Relaxed point defects in Be2Si2As3P (C2)

Each is one defect in a periodic cell, named by the atoms that it adds and removes. Nearby atoms may have rearranged, and its site needn't be the most stable one. Unless it was free, the lattice is the bulk crystal's, which may come from another functional.

Sn in place of one As atom (As17Be12P6Si12Sn, charge +1), loosely relaxed in r2SCAN:
48
Lattice="-3.5327 7.9245 -4.717 3.5327 7.9245 4.717 4.7008 0 -9.4464" pbc="T T T"
As 2.309 4.007 -10.55
Sn 2.344 9.416 -10.44
Be 0.309 7.753 -9.985
Be 2.938 5.312 -8.84
Be 2.943 10.663 -8.539
As 1.228 6.67 -8.348
Si 5.17 2.773 -7.755
Si 5.283 7.993 -7.678
Si 5.266 13.265 -7.671
P 3.484 4.136 -7.131
P 3.548 14.653 -7.102
P 3.571 9.33 -7.005
Si 1.797 2.742 -6.552
Si 1.807 8.006 -6.488
Si 1.781 13.316 -6.466
As -0.055 3.995 -5.834
As 5.848 6.649 -5.834
As -0.035 9.288 -5.809
Be 4.117 5.288 -5.392
Be -1.769 7.919 -5.363
Be 4.14 10.558 -5.336
As 2.376 1.36 -4.729
As 2.36 6.55 -4.722
As 2.362 11.844 -4.72
Be 0.617 5.249 -4.103
Be 6.496 7.928 -4.107
Be 0.594 10.535 -4.066
As -1.114 6.593 -3.675
As 4.747 4.077 -3.59
As 4.766 9.275 -3.627
As -1.102 11.918 -3.642
Si 2.929 2.743 -2.898
Si 2.922 7.996 -2.939
Si 2.894 13.272 -2.938
P 1.184 4.076 -2.37
P 1.184 9.324 -2.378
P 1.187 14.638 -2.361
Si -0.551 2.726 -1.819
Si -0.506 7.89 -1.823
Si -0.566 13.275 -1.807
As 3.501 6.686 -1.074
Be 1.737 10.538 -0.678
Be 1.785 5.259 -0.641
As -0.008 1.291 -0.056
As 0.047 6.517 0.002
As -0.009 11.822 -0.031
Be 4.125 7.923 0.659
As 2.409 9.31 1.064

Sn in place of one As atom (As17Be12P6Si12Sn, charge +3), relaxed in r2SCAN:
48
Lattice="-3.5327 7.9245 -4.717 3.5327 7.9245 4.717 4.7008 0 -9.4464" pbc="T T T"
As 2.308 3.995 -10.55
Sn 2.213 9.355 -10.452
Be 0.268 7.73 -9.945
Be 2.923 5.299 -8.844
Be 3.041 10.715 -8.451
As 1.211 6.651 -8.343
Si 5.164 2.797 -7.766
Si 5.311 7.982 -7.663
Si 5.293 13.277 -7.64
P 3.467 4.143 -7.137
P 3.548 14.661 -7.114
P 3.565 9.297 -7.023
Si 1.775 2.748 -6.55
Si 1.782 7.996 -6.495
Si 1.809 13.277 -6.509
As -0.064 4.034 -5.805
As 5.838 6.655 -5.814
As -0.049 9.296 -5.806
Be 4.095 5.288 -5.426
Be -1.773 7.927 -5.371
Be 4.126 10.567 -5.344
As 2.321 1.353 -4.729
As 2.342 6.571 -4.713
As 2.354 11.838 -4.732
Be 0.629 5.265 -4.083
Be 6.494 7.928 -4.102
Be 0.587 10.541 -4.079
As 4.705 4.022 -3.689
As -1.13 6.7 -3.615
As 4.771 9.288 -3.632
Si 2.897 2.715 -2.908
Si 2.931 7.996 -2.941
Si 2.875 13.26 -2.937
P 1.171 4.088 -2.368
P 1.211 9.375 -2.37
P 1.178 14.636 -2.351
Si -0.55 2.713 -1.821
Si -0.406 7.93 -1.752
Si -0.574 13.276 -1.797
As 3.48 6.647 -1.103
Be 1.789 5.226 -0.654
Be 1.768 10.549 -0.668
As -0.012 1.287 -0.051
As 0.053 6.525 0.028
As 0.006 11.837 -0.023
Be 4.119 7.864 0.643
As 2.431 4.001 1.081
As 2.422 9.309 1.056

Sn in place of one As atom (As17Be12P6Si12Sn, atomic moments summing to 0.6 μB), relaxed in r2SCAN:
48
Lattice="-3.5327 7.9245 -4.717 3.5327 7.9245 4.717 4.7008 0 -9.4464" pbc="T T T"
As 2.314 4.01 -10.559
Sn 2.315 9.345 -10.459
Be 0.389 7.82 -10.015
Be 2.931 5.316 -8.837
Be 2.959 10.66 -8.592
As 1.202 6.657 -8.342
Si 5.2 2.772 -7.748
Si 5.264 7.993 -7.672
Si 5.277 13.282 -7.677
P 3.49 4.12 -7.132
P 3.543 14.641 -7.1
P 3.555 9.335 -7.021
Si 1.802 2.732 -6.537
Si 1.802 8.004 -6.499
Si 1.792 13.311 -6.495
As -0.048 3.989 -5.832
As 5.849 6.642 -5.835
As -0.037 9.288 -5.819
Be 4.114 5.284 -5.395
Be -1.768 7.923 -5.372
Be 4.134 10.569 -5.347
As 2.325 1.317 -4.72
As 2.362 6.552 -4.728
As 2.359 11.848 -4.73
Be 0.611 5.255 -4.103
Be 6.503 7.927 -4.106
Be 0.603 10.55 -4.078
As -1.106 6.612 -3.667
As 4.735 4.047 -3.604
As 4.784 9.285 -3.639
Si 2.946 8.004 -2.954
Si 2.912 2.725 -2.924
Si 2.897 13.274 -2.935
P 1.184 4.071 -2.371
P 1.218 9.329 -2.392
P 1.177 14.632 -2.368
Si -0.554 2.72 -1.821
Si -0.474 7.932 -1.83
Si -0.559 13.272 -1.808
As 3.5 6.674 -1.095
Be 1.747 10.547 -0.677
Be 1.785 5.274 -0.648
As -0.002 1.291 -0.052
As 0.04 6.527 -0.005
As -0.005 11.831 -0.019
Be 4.106 7.933 0.648
As 2.423 4.002 1.065
As 2.384 9.298 1.069

Sn in place of one As atom (As17Be12P6Si12Sn, charge +2, atomic moments summing to 0.6 μB), relaxed in r2SCAN:
48
Lattice="-3.5327 7.9245 -4.717 3.5327 7.9245 4.717 4.7008 0 -9.4464" pbc="T T T"
As 2.314 3.997 -10.559
Sn 2.282 9.379 -10.463
Be 0.305 7.735 -9.98
Be 2.936 5.298 -8.849
Be 3 10.676 -8.524
As 1.227 6.654 -8.354
Si 5.177 2.791 -7.768
Si 5.307 7.981 -7.679
Si 5.284 13.266 -7.664
P 3.484 4.139 -7.139
P 3.551 14.649 -7.117
P 3.578 9.313 -7.029
Si 1.795 2.743 -6.559
Si 1.805 7.997 -6.502
Si 1.804 13.285 -6.499
As -0.051 4.01 -5.824
As 5.855 6.648 -5.832
As -0.034 9.287 -5.817
Be 4.117 5.285 -5.414
Be -1.761 7.916 -5.374
Be 4.14 10.554 -5.349
As 2.366 1.352 -4.744
As 2.36 6.556 -4.728
As 2.367 11.834 -4.734
Be 0.631 5.252 -4.098
Be 6.503 7.923 -4.111
Be 0.603 10.528 -4.079
As -1.113 6.637 -3.653
As -1.085 11.916 -3.65
As 4.734 4.047 -3.646
As 4.775 9.278 -3.638
Si 2.924 2.723 -2.916
Si 2.935 7.986 -2.947
Si 2.893 13.258 -2.945
P 1.188 4.072 -2.376
P 1.203 9.34 -2.378
P 1.193 14.633 -2.366
Si -0.544 2.714 -1.825
Si -0.445 7.891 -1.788
Si -0.558 13.269 -1.811
As 3.505 6.658 -1.096
Be 1.8 5.233 -0.656
Be 1.762 10.537 -0.68
As 0.003 1.285 -0.056
As 0.064 6.508 0.012
As 0.011 11.826 -0.034
Be 4.133 7.889 0.64
As 2.427 9.304 1.053

Cu in place of one Be atom (As36Be23CuP12Si24, charge -1), relaxed in r2SCAN:
96
Lattice="-1.1823 7.9245 -9.4402 11.7661 -5.283 -0.0124 -7.0654 -5.283 -9.434" pbc="T T T"
As 0.037 -1.289 -17.772
As -5.863 1.362 -17.775
P 2.32 -3.894 -16.592
P -3.541 -1.216 -16.516
Si -5.275 2.746 -15.955
Si 0.598 0.08 -15.933
As 4.694 -1.233 -15.26
As -1.239 1.384 -15.268
Cu 2.901 -2.667 -14.849
Be -2.961 0.01 -14.802
As -4.721 1.29 -14.17
As 1.121 -1.336 -14.144
Be -0.592 -2.634 -13.509
Be -6.458 -0.009 -13.5
Be 5.313 0.014 -13.523
Be -0.587 2.646 -13.518
As -2.328 -1.283 -13.066
As 3.56 1.355 -13.073
As -2.318 4.01 -13.076
As 3.591 -3.962 -13.034
Si 1.752 -5.215 -12.351
Si -4.166 -2.564 -12.356
Si 1.699 0.083 -12.385
Si -4.161 2.724 -12.38
P 0.002 -3.864 -11.803
P -5.893 -1.222 -11.789
P 5.867 -1.223 -11.809
P -0.009 1.448 -11.789
Si 4.138 -7.849 -11.222
Si -1.735 -5.206 -11.233
Si 4.136 -2.588 -11.232
Si -1.738 0.085 -11.237
Si 4.141 2.714 -11.243
Si -1.741 5.356 -11.232
As 2.303 -1.271 -10.551
As 8.178 1.366 -10.562
As 2.285 -6.585 -10.513
As -3.576 -3.92 -10.529
As -3.58 1.375 -10.544
As 2.308 4.012 -10.533
Be 0.568 -7.945 -10.064
Be -5.308 -5.283 -10.073
Be 6.457 -5.265 -10.105
Be 0.583 -2.639 -10.093
Be 6.455 -0.009 -10.095
Be 0.579 2.646 -10.083
As -1.172 3.905 -9.457
As 4.704 -9.287 -9.438
As -1.182 -6.646 -9.444
As 4.697 -4.009 -9.433
As -1.176 -1.359 -9.45
As 4.702 1.28 -9.448
Be 2.951 -5.296 -8.792
Be -2.933 -2.628 -8.799
Be 2.952 -0.007 -8.806
Be -2.935 2.644 -8.802
Be 8.828 2.63 -8.824
Be 2.943 5.294 -8.791
As 1.225 -3.923 -8.358
As -4.664 -1.257 -8.372
As 7.082 -1.299 -8.358
As 1.224 1.361 -8.351
Si -0.624 -5.195 -7.66
Si 5.253 -2.581 -7.652
Si -0.623 0.082 -7.658
Si -0.654 5.356 -7.667
Si 5.284 -7.843 -7.648
Si 5.26 2.713 -7.647
P 3.529 -6.51 -7.079
P -2.345 -3.849 -7.094
P 3.527 -1.219 -7.082
P -2.356 1.43 -7.081
Si 7.671 -5.203 -6.533
Si 1.79 -2.565 -6.518
Si 7.686 0.067 -6.543
Si 1.782 2.726 -6.511
As 5.837 -3.918 -5.81
As -0.049 -1.27 -5.818
As 5.847 1.359 -5.818
As -0.055 4.018 -5.818
Be 4.11 -5.289 -5.368
Be -1.777 -2.636 -5.372
Be 9.992 -2.636 -5.374
Be 4.113 0.004 -5.37
As 8.239 -6.631 -4.738
As 2.353 -4.002 -4.727
As 8.242 -1.351 -4.727
As 2.354 1.283 -4.724
Be 6.494 -2.636 -4.081
Be 0.601 0.005 -4.078
As 4.751 -1.283 -3.635
As -1.129 1.37 -3.624
Si 8.795 -5.201 -2.952
Si 2.907 -2.565 -2.932
P 7.06 -3.858 -2.364
P 1.176 -1.213 -2.361

Cu in place of one Be atom (As36Be23CuP12Si24, atomic moments summing to 0.6 μB), relaxed in r2SCAN:
96
Lattice="-1.1823 7.9245 -9.4402 11.7661 -5.283 -0.0124 -7.0654 -5.283 -9.434" pbc="T T T"
As 0.041 -1.295 -17.77
As -5.861 1.347 -17.791
P -3.543 -1.221 -16.516
Si 0.6 0.101 -15.955
Si -5.307 2.711 -15.956
As 4.656 -1.199 -15.271
As -1.247 1.384 -15.261
Cu 2.882 -2.698 -14.827
Be -2.961 0.002 -14.807
As -4.728 1.278 -14.165
As 1.155 -1.283 -14.135
Be -0.56 -2.665 -13.515
Be -6.458 -0.026 -13.507
Be 5.287 0.011 -13.5
Be -0.587 2.647 -13.519
As -2.297 -1.276 -13.073
As 3.559 1.376 -13.064
As -2.324 4.003 -13.073
As 3.585 -3.983 -13.008
Si -4.146 -2.574 -12.367
Si -4.165 2.716 -12.376
Si 1.74 -5.241 -12.346
Si 1.71 0.112 -12.345
P 0.007 -3.873 -11.798
P -5.886 -1.23 -11.796
P 5.862 -1.229 -11.804
P -0.019 1.456 -11.784
Si 4.135 -7.858 -11.239
Si -1.738 -5.215 -11.233
Si 4.13 -2.586 -11.218
Si -1.738 0.083 -11.23
Si 4.144 2.724 -11.23
Si -1.739 5.351 -11.233
As 8.174 1.353 -10.56
As 2.291 -6.592 -10.512
As -3.574 -3.923 -10.533
As 2.296 -1.274 -10.534
As -3.588 1.367 -10.538
As 2.302 4.01 -10.532
Be 0.573 -7.95 -10.062
Be -5.306 -5.284 -10.079
Be 6.448 -5.272 -10.11
Be 0.573 -2.641 -10.09
Be 6.45 -0.013 -10.092
Be 0.581 2.642 -10.078
As 4.7 -9.291 -9.454
As -1.177 3.89 -9.464
As -1.178 -6.652 -9.443
As 4.694 -4.01 -9.428
As -1.185 -1.364 -9.445
As 4.699 1.278 -9.444
Be 2.938 -5.283 -8.801
Be -2.941 -2.638 -8.8
Be 2.95 -0.007 -8.797
Be -2.935 2.634 -8.798
Be 8.83 2.628 -8.835
Be 2.951 5.284 -8.796
As 1.207 -3.921 -8.356
As -4.664 -1.263 -8.374
As 7.089 -1.3 -8.36
As 1.218 1.355 -8.349
Si 5.253 -7.824 -7.684
Si -0.64 -5.201 -7.658
Si -0.627 0.071 -7.653
Si -0.635 5.324 -7.68
Si 5.254 -2.578 -7.648
Si 5.26 2.71 -7.647
P 9.413 1.373 -7.187
P 3.523 -6.485 -7.089
P -2.376 -3.857 -7.086
P 3.524 -1.223 -7.081
P -2.36 1.42 -7.081
Si 7.663 -5.211 -6.531
Si 1.784 -2.568 -6.517
Si 7.692 0.06 -6.537
Si 1.785 2.713 -6.511
As 5.835 -3.918 -5.81
As -0.056 -1.277 -5.813
As 5.853 1.356 -5.821
As -0.056 4.004 -5.819
Be 4.105 -5.282 -5.366
Be -1.783 -2.649 -5.371
Be 9.99 -2.65 -5.376
Be 4.116 -0.004 -5.37
As 8.229 -6.65 -4.744
As 2.349 -4.003 -4.726
As 8.243 -1.363 -4.729
As 2.357 1.274 -4.725
Be 6.49 -2.644 -4.078
Be 0.601 -0.004 -4.076
As 4.752 -1.287 -3.636
As -1.136 1.351 -3.633
Si 8.786 -5.215 -2.946
Si 2.908 -2.568 -2.932
P 7.063 -3.857 -2.362
P 1.177 -1.217 -2.359

Cu in place of one Be atom (As36Be23CuP12Si24, charge +1), loosely relaxed in r2SCAN:
96
Lattice="-1.1823 7.9245 -9.4402 11.7661 -5.283 -0.0124 -7.0654 -5.283 -9.434" pbc="T T T"
As 0.047 -1.301 -17.766
As -5.849 1.344 -17.8
P -3.536 -1.229 -16.511
Si 0.621 0.089 -15.95
Si -5.313 2.708 -15.962
As 4.646 -1.184 -15.303
As -1.241 1.369 -15.246
Cu 2.868 -2.678 -14.847
Be -2.96 -0.005 -14.808
As -4.74 1.278 -14.165
As 1.15 -1.277 -14.09
Be -0.557 -2.695 -13.503
Be -6.474 -0.021 -13.526
Be 5.267 -0.002 -13.5
Be -0.587 2.643 -13.516
As -2.3 -1.272 -13.07
As 3.557 1.373 -13.06
As -2.333 4.003 -13.081
As 3.527 -3.986 -13.019
Si -4.151 -2.577 -12.374
Si -4.171 2.715 -12.38
Si 1.705 -5.263 -12.332
Si 1.709 0.121 -12.316
P -0.009 -3.881 -11.778
P -5.899 -1.223 -11.805
P 5.847 -1.236 -11.81
P -0.033 1.457 -11.776
Si 4.134 -7.864 -11.24
Si -1.746 -5.226 -11.219
Si 4.11 -2.582 -11.226
Si -1.746 0.078 -11.223
Si 4.142 2.713 -11.217
Si -1.741 5.339 -11.235
As 2.291 -6.602 -10.501
As -3.581 -3.925 -10.531
As 2.287 -1.276 -10.513
As 8.175 1.338 -10.546
As -3.601 1.363 -10.542
As 2.301 4.001 -10.528
Be 0.576 -7.96 -10.06
Be -5.307 -5.295 -10.091
Be 6.442 -5.278 -10.115
Be 0.564 -2.649 -10.078
Be 6.452 -0.03 -10.091
Be 0.582 2.632 -10.075
As 4.71 -9.296 -9.456
As -1.179 3.877 -9.467
As -1.178 -6.667 -9.434
As 4.686 -4.016 -9.44
As -1.185 -1.365 -9.441
As 4.703 1.268 -9.434
Be 2.934 -5.281 -8.798
Be -2.94 -2.647 -8.803
Be 2.953 -0.012 -8.783
Be -2.933 2.617 -8.8
Be 8.845 2.628 -8.825
Be 2.957 5.266 -8.793
As -4.654 -1.266 -8.381
As 7.098 -1.307 -8.358
As 1.204 -3.927 -8.348
As 1.219 1.351 -8.346
Si 5.259 -7.809 -7.705
Si -0.641 -5.214 -7.655
Si -0.609 5.301 -7.688
Si 5.254 -2.581 -7.649
Si -0.629 0.068 -7.65
Si 5.268 2.7 -7.639
P 9.436 1.347 -7.183
P 3.527 -6.484 -7.089
P -2.376 -3.863 -7.086
P 3.528 -1.224 -7.075
P -2.361 1.415 -7.081
Si 7.662 -5.216 -6.532
Si 1.789 -2.57 -6.514
Si 7.698 0.042 -6.518
Si 1.797 2.699 -6.509
As 5.832 -3.929 -5.811
As -0.053 -1.283 -5.814
As 5.859 1.347 -5.811
As -0.051 3.987 -5.817
Be 4.098 -5.285 -5.362
Be -1.789 -2.653 -5.378
Be 9.992 -2.671 -5.372
Be 4.125 -0.022 -5.359
As 8.218 -6.665 -4.749
As 2.343 -4.007 -4.724
As 8.24 -1.391 -4.72
As 2.362 1.264 -4.724
Be 6.484 -2.667 -4.067
Be 0.602 -0.015 -4.074
As 4.756 -1.299 -3.624
As -1.137 1.335 -3.628
Si 8.782 -5.23 -2.939
Si 2.908 -2.577 -2.931
P 7.061 -3.876 -2.353
P 1.172 -1.233 -2.363

Fe in place of one Si atom (As18Be12FeP6Si11, charge -2, atomic moments summing to 3.5 μB), relaxed in r2SCAN:
48
Lattice="-3.5327 7.9245 -4.717 3.5327 7.9245 4.717 4.7008 0 -9.4464" pbc="T T T"
As 2.331 4.001 -10.548
As 2.327 9.291 -10.523
Be 0.582 7.958 -10.092
As 4.673 11.861 -9.45
Be 2.919 5.291 -8.777
Be 2.95 10.527 -8.787
As 1.188 6.674 -8.355
Fe 5.215 2.748 -7.651
Si 5.259 7.978 -7.663
Si 5.263 13.281 -7.662
P 3.456 4.098 -7.078
P 3.546 9.34 -7.06
P 3.533 14.638 -7.093
Si 1.775 2.783 -6.507
Si 1.794 8.009 -6.511
Si 1.809 13.281 -6.522
As 5.831 6.62 -5.835
As -0.035 9.304 -5.805
Be 4.077 5.274 -5.394
Be -1.781 7.931 -5.365
Be 4.144 10.564 -5.359
As 2.339 1.306 -4.738
As 2.341 6.574 -4.712
As 2.392 11.851 -4.732
Be 0.58 5.279 -4.067
Be 6.5 7.919 -4.125
Be 0.622 10.6 -4.074
As 4.749 3.998 -3.639
As -1.136 6.658 -3.608
As 4.76 9.293 -3.609
As -1.099 11.924 -3.612
Si 2.906 2.72 -2.934
Si 2.906 8.017 -2.93
Si 2.9 13.296 -2.931
P 1.171 4.051 -2.357
P 1.161 9.341 -2.365
P 1.192 14.659 -2.359
Si -0.547 2.661 -1.786
Si -0.541 13.283 -1.837
Si -0.581 7.999 -1.739
As 3.5 6.644 -1.108
As 3.428 11.931 -1.087
Be 1.705 10.57 -0.656
Be 1.791 5.251 -0.623
As 0.009 1.271 -0.017
As 0.02 6.525 0.006
Be 4.127 7.939 0.633
As 2.37 9.291 1.061

Fe in place of one Si atom (As18Be12FeP6Si11, atomic moments summing to 3.5 μB), relaxed in r2SCAN:
48
Lattice="-3.5327 7.9245 -4.717 3.5327 7.9245 4.717 4.7008 0 -9.4464" pbc="T T T"
As 2.307 3.998 -10.534
As 2.322 9.301 -10.541
Be 0.567 7.932 -10.085
As 4.695 11.848 -9.446
Be 2.933 5.29 -8.801
Be 2.947 10.547 -8.786
As 1.201 6.667 -8.355
Fe 5.226 2.752 -7.661
Si 5.258 7.995 -7.66
Si 5.261 13.272 -7.656
P 3.493 4.144 -7.068
P 3.526 9.344 -7.072
P 3.536 14.629 -7.077
Si 1.813 2.748 -6.514
Si 1.792 7.997 -6.508
Si 1.789 13.279 -6.512
As -0.06 4.011 -5.814
As 5.84 6.653 -5.819
As -0.062 9.284 -5.814
Be 4.096 5.299 -5.357
Be -1.783 7.885 -5.378
Be 4.111 10.55 -5.363
As 2.353 1.298 -4.73
As 2.339 6.577 -4.708
As 2.345 11.846 -4.723
Be 0.594 5.274 -4.077
Be 6.494 7.905 -4.078
Be 0.585 10.535 -4.075
As 4.747 4.007 -3.631
As -1.139 6.644 -3.625
As 4.775 9.296 -3.624
Si 2.901 2.72 -2.931
Si 2.913 8.013 -2.931
Si 2.902 13.278 -2.937
P 1.171 4.068 -2.362
P 1.165 9.347 -2.359
P 1.183 14.638 -2.375
Si -0.553 2.691 -1.792
Si -0.572 7.993 -1.779
Si -0.552 13.283 -1.797
As 3.495 6.661 -1.095
Be 1.758 5.279 -0.654
Be 1.741 10.565 -0.655
As 0.032 1.291 -0.018
As 0.001 6.558 -0.001
Be 4.127 7.933 0.641
As 2.421 4.038 1.077
As 2.385 9.293 1.074

Fe in place of one Si atom (As18Be12FeP6Si11, charge +2, atomic moments summing to 2.2 μB), relaxed in r2SCAN:
48
Lattice="-3.5327 7.9245 -4.717 3.5327 7.9245 4.717 4.7008 0 -9.4464" pbc="T T T"
As 2.291 9.32 -10.607
As 2.294 3.994 -10.523
Be 0.526 7.928 -10.109
Be 2.957 5.28 -8.833
Be 2.946 10.592 -8.797
As 1.23 6.67 -8.37
Fe 5.217 2.81 -7.66
Si 5.265 8.013 -7.665
Si 5.271 13.265 -7.65
P 3.464 4.105 -7.051
P 3.519 9.344 -7.1
P 3.534 14.617 -7.085
Si 1.765 2.715 -6.503
Si 1.793 8 -6.519
Si 1.786 13.273 -6.509
As -0.08 4.021 -5.802
As 5.85 6.674 -5.82
As -0.053 9.297 -5.812
Be -1.739 7.891 -5.36
Be 4.098 10.543 -5.377
Be 4.115 5.301 -5.348
As 2.335 1.29 -4.717
As 2.328 6.575 -4.719
As 2.358 11.863 -4.714
Be 0.606 5.255 -4.081
Be 0.638 10.523 -4.088
Be 6.476 7.914 -4.034
As 4.746 4.017 -3.638
As -1.129 6.644 -3.626
As 4.757 9.29 -3.631
As -1.103 11.918 -3.639
Si 2.911 2.718 -2.935
Si 2.911 7.994 -2.928
Si 2.911 13.289 -2.93
P 1.172 4.057 -2.362
P 1.173 9.348 -2.363
P 1.176 14.649 -2.363
Si -0.559 2.71 -1.775
Si -0.553 7.999 -1.803
Si -0.549 13.278 -1.787
As 3.498 6.653 -1.083
Be 1.744 5.267 -0.677
Be 1.739 10.549 -0.647
As 0.029 1.297 0.041
As 0.006 6.567 0.003
As -0.001 11.851 -0.002
Be 4.116 7.916 0.653
As 2.404 9.295 1.088

Fe in place of one Si atom (As18Be12FeP6Si11, charge -4, atomic moments summing to 2.4 μB), relaxed in r2SCAN:
48
Lattice="-3.5327 7.9245 -4.717 3.5327 7.9245 4.717 4.7008 0 -9.4464" pbc="T T T"
As 2.338 3.999 -10.538
As 2.307 9.309 -10.537
Be 0.591 7.958 -10.092
As 4.659 11.859 -9.456
Be 2.929 5.284 -8.764
Be 2.945 10.512 -8.795
As 1.192 6.674 -8.354
Fe 5.217 2.744 -7.655
Si 5.256 7.969 -7.663
Si 5.257 13.279 -7.653
P 3.495 4.094 -7.092
P 3.549 9.346 -7.059
P 3.531 14.642 -7.096
Si 1.796 2.817 -6.52
Si 1.794 8.016 -6.51
Si 1.817 13.279 -6.531
As 5.827 6.605 -5.835
As -0.036 9.309 -5.798
Be 4.059 5.266 -5.402
Be -1.787 7.941 -5.365
Be 4.152 10.567 -5.364
As 2.343 1.31 -4.753
As 2.33 6.569 -4.705
As 2.402 11.848 -4.733
Be 0.569 5.272 -4.059
Be 6.504 7.911 -4.138
Be 0.622 10.613 -4.071
As 4.75 3.992 -3.646
As -1.138 6.661 -3.604
As 4.769 9.298 -3.611
As -1.113 11.904 -3.622
Si 2.899 2.72 -2.935
Si 2.908 8.033 -2.93
Si 2.896 13.308 -2.916
P 1.161 9.345 -2.367
P 1.196 14.676 -2.356
P 1.163 4.046 -2.35
Si -0.535 13.282 -1.873
Si -0.548 2.634 -1.768
Si -0.595 8.013 -1.72
As 3.505 6.65 -1.104
As 3.414 11.926 -1.078
Be 1.691 10.569 -0.655
Be 1.805 5.246 -0.618
As 0.009 1.265 0.011
As 0.027 6.509 0.003
Be 4.131 7.947 0.637
As 2.365 9.287 1.053

Fe in place of one Si atom (As18Be12FeP6Si11, charge -3, atomic moments summing to 2.7 μB), relaxed in r2SCAN:
48
Lattice="-3.5327 7.9245 -4.717 3.5327 7.9245 4.717 4.7008 0 -9.4464" pbc="T T T"
As 2.34 3.998 -10.544
As 2.296 9.302 -10.531
Be 0.585 7.949 -10.08
As 4.658 11.865 -9.46
Be 2.93 5.283 -8.761
Be 2.941 10.515 -8.795
As 1.19 6.663 -8.348
Si 5.264 7.969 -7.663
Si 5.262 13.275 -7.663
Fe 5.214 2.739 -7.649
P 3.499 4.095 -7.083
P 3.549 9.335 -7.064
P 3.533 14.638 -7.094
Si 1.799 2.818 -6.517
Si 1.791 8.009 -6.509
Si 1.814 13.281 -6.519
As 5.829 6.61 -5.835
As -0.034 9.306 -5.803
Be 4.064 5.27 -5.399
Be -1.786 7.933 -5.369
Be 4.152 10.564 -5.364
As 2.338 1.314 -4.75
As 2.339 6.58 -4.704
As 2.398 11.844 -4.732
Be 0.572 5.28 -4.06
Be 6.513 7.916 -4.136
Be 0.611 10.614 -4.073
As 4.746 3.997 -3.637
As -1.138 6.665 -3.597
As 4.775 9.303 -3.61
Si 2.901 2.719 -2.936
Si 2.908 8.043 -2.935
Si 2.899 13.29 -2.925
P 1.166 4.047 -2.353
P 1.156 9.349 -2.368
P 1.197 14.66 -2.36
Si -0.548 13.274 -1.873
Si -0.542 2.634 -1.768
Si -0.599 8.016 -1.718
As 3.506 6.657 -1.119
As 3.417 11.925 -1.077
Be 1.691 10.573 -0.655
Be 1.806 5.256 -0.623
As 0.025 1.268 0.01
As 0.023 6.519 0.005
Be 4.133 7.941 0.632
As 2.402 3.985 1.088
As 2.368 9.291 1.054

Fe in place of one Si atom (As18Be12FeP6Si11, charge -1, atomic moments summing to 4.2 μB), loosely relaxed in r2SCAN:
48
Lattice="-3.5327 7.9245 -4.717 3.5327 7.9245 4.717 4.7008 0 -9.4464" pbc="T T T"
As 2.323 3.999 -10.543
As 2.323 9.275 -10.527
Be 0.57 7.94 -10.087
As 4.684 11.854 -9.448
Be 2.927 5.292 -8.791
Be 2.945 10.545 -8.79
As 1.199 6.667 -8.351
Fe 5.227 2.755 -7.653
Si 5.259 7.988 -7.659
Si 5.26 13.279 -7.658
P 3.451 4.112 -7.063
P 3.536 9.341 -7.072
P 3.531 14.632 -7.088
Si 1.777 2.758 -6.506
Si 1.793 8.006 -6.51
Si 1.805 13.28 -6.515
As 5.83 6.633 -5.828
As -0.04 9.298 -5.81
Be 4.081 5.286 -5.372
Be -1.775 7.917 -5.373
Be 4.132 10.562 -5.367
As 2.342 1.296 -4.733
As 2.34 6.576 -4.711
As 2.381 11.847 -4.728
Be 0.586 5.279 -4.073
Be 6.49 7.916 -4.102
Be 0.618 10.581 -4.078
As 4.743 4.002 -3.63
As -1.139 6.648 -3.619
As 4.758 9.295 -3.619
Si 2.902 2.718 -2.934
Si 2.908 8.013 -2.93
Si 2.904 13.291 -2.936
P 1.174 4.061 -2.358
P 1.167 9.347 -2.363
P 1.185 14.645 -2.363
Si -0.547 2.684 -1.789
Si -0.567 7.996 -1.767
Si -0.549 13.286 -1.813
As 3.502 6.649 -1.106
As 3.445 11.935 -1.093
Be 1.724 10.568 -0.651
Be 1.78 5.274 -0.64
As 0.007 1.265 -0.025
As 0.011 6.544 0.004
Be 4.128 7.932 0.637
As 2.441 4.021 1.09
As 2.381 9.288 1.073

Fe in place of one Si atom (As18Be12FeP6Si11, charge +1, atomic moments summing to 2.9 μB), loosely relaxed in r2SCAN:
48
Lattice="-3.5327 7.9245 -4.717 3.5327 7.9245 4.717 4.7008 0 -9.4464" pbc="T T T"
As 2.31 3.999 -10.52
As 2.334 9.385 -10.533
Be 0.564 7.959 -10.091
As 4.696 6.583 -9.439
As 4.713 11.853 -9.421
Be 2.969 5.269 -8.801
Be 2.96 10.582 -8.746
As 1.235 6.674 -8.346
Fe 5.222 2.781 -7.664
Si 5.263 8.011 -7.652
Si 5.269 13.283 -7.635
P 3.534 9.358 -7.059
P 3.547 14.646 -7.07
P 3.483 4.103 -7.02
Si 1.782 2.72 -6.488
Si 1.809 8.004 -6.495
Si 1.8 13.294 -6.491
As -0.062 4.028 -5.8
As 5.844 6.664 -5.814
As -0.058 9.29 -5.807
Be -1.778 7.9 -5.368
Be 4.117 5.295 -5.337
Be 4.117 10.554 -5.345
As 2.349 1.294 -4.7
As 2.339 6.575 -4.703
As 2.366 11.862 -4.713
Be 0.597 5.285 -4.068
Be 6.495 7.916 -4.065
Be 0.63 10.536 -4.087
As 4.754 4.025 -3.605
As -1.142 6.666 -3.615
As 4.771 9.291 -3.612
As -1.104 11.926 -3.612
Si 2.909 2.729 -2.917
Si 2.919 7.997 -2.916
Si 2.911 13.29 -2.928
P 1.17 4.074 -2.359
P 1.188 9.365 -2.361
P 1.178 14.641 -2.362
Si -0.556 2.705 -1.804
Si -0.551 8.028 -1.796
Si -0.55 13.276 -1.764
As 3.499 6.655 -1.068
Be 1.74 5.27 -0.656
Be 1.747 10.569 -0.645
As 0.024 1.337 -0.002
Be 4.121 7.927 0.662
As 2.393 9.298 1.078
